Relaxed surfaces of Cu2BeGeTe4 (I-4)

Miller indices refer to the conventional cell with roughly a = 6.0 Å, c = 11.8 Å. A slab's termination, or an adsorbate's site, needn't be the most stable one. Unless it was free, the lattice is the bulk crystal's, which may come from another functional.

A (100) slab with CO added as an adsorbate (3 Be, 1 C, 6 Cu, 3 Ge, 1 O and 12 Te atoms), relaxed in r2SCAN with the first 14 atoms held:
26
Lattice="5.927 0 0 0 11.6668 0 0 0 23.1254" pbc="T T F"
Te 4.023 4.932 5.795
Te 1.823 6.794 5.943
Ge 3.421 8.811 7.055
Be 5.809 5.833 7.347
Cu 3.339 3.408 7.601
Cu 0.005 11.521 8.056
Te 1.355 4.395 8.744
Te 4.238 1.393 8.804
Te 4.544 7.212 8.866
Te 1.702 10.034 8.852
Ge 0 2.818 10.313
Cu 2.964 5.751 10.313
Cu 0 8.753 10.313
Be 2.964 11.543 10.313
Te 1.39 7.215 11.732
Te 1.574 1.295 11.829
Te 4.358 10.159 11.773
Te 4.553 4.373 11.877
Cu 2.548 3.336 12.961
Cu 0.098 11.376 13.187
Be 0.104 5.842 13.254
Ge 2.566 8.863 13.462
Te 4.086 6.811 14.646
Te 1.904 4.911 14.761
C 0.347 11.249 14.981
O 0.446 11.215 16.112

A (100) slab (3 Be, 6 Cu, 3 Ge and 12 Te atoms), relaxed in r2SCAN with the first 14 atoms held:
24
Lattice="5.927 0 0 0 11.6668 0 0 0 23.1254" pbc="T T F"
Te 4.023 4.932 5.795
Te 1.823 6.794 5.943
Ge 3.421 8.811 7.055
Be 5.809 5.833 7.347
Cu 3.339 3.408 7.601
Cu 0.005 11.521 8.056
Te 1.355 4.395 8.744
Te 4.238 1.393 8.804
Te 4.544 7.212 8.866
Te 1.702 10.034 8.852
Ge 0 2.818 10.313
Cu 2.964 5.751 10.313
Cu 0 8.753 10.313
Be 2.964 11.543 10.313
Te 1.689 1.395 11.821
Te 1.384 7.21 11.759
Te 4.222 10.033 11.773
Te 4.574 4.394 11.881
Cu 5.91 11.534 12.558
Cu 2.587 3.41 13.022
Be 0.122 5.83 13.277
Ge 2.5 8.814 13.573
Te 4.101 6.795 14.681
Te 1.905 4.931 14.831
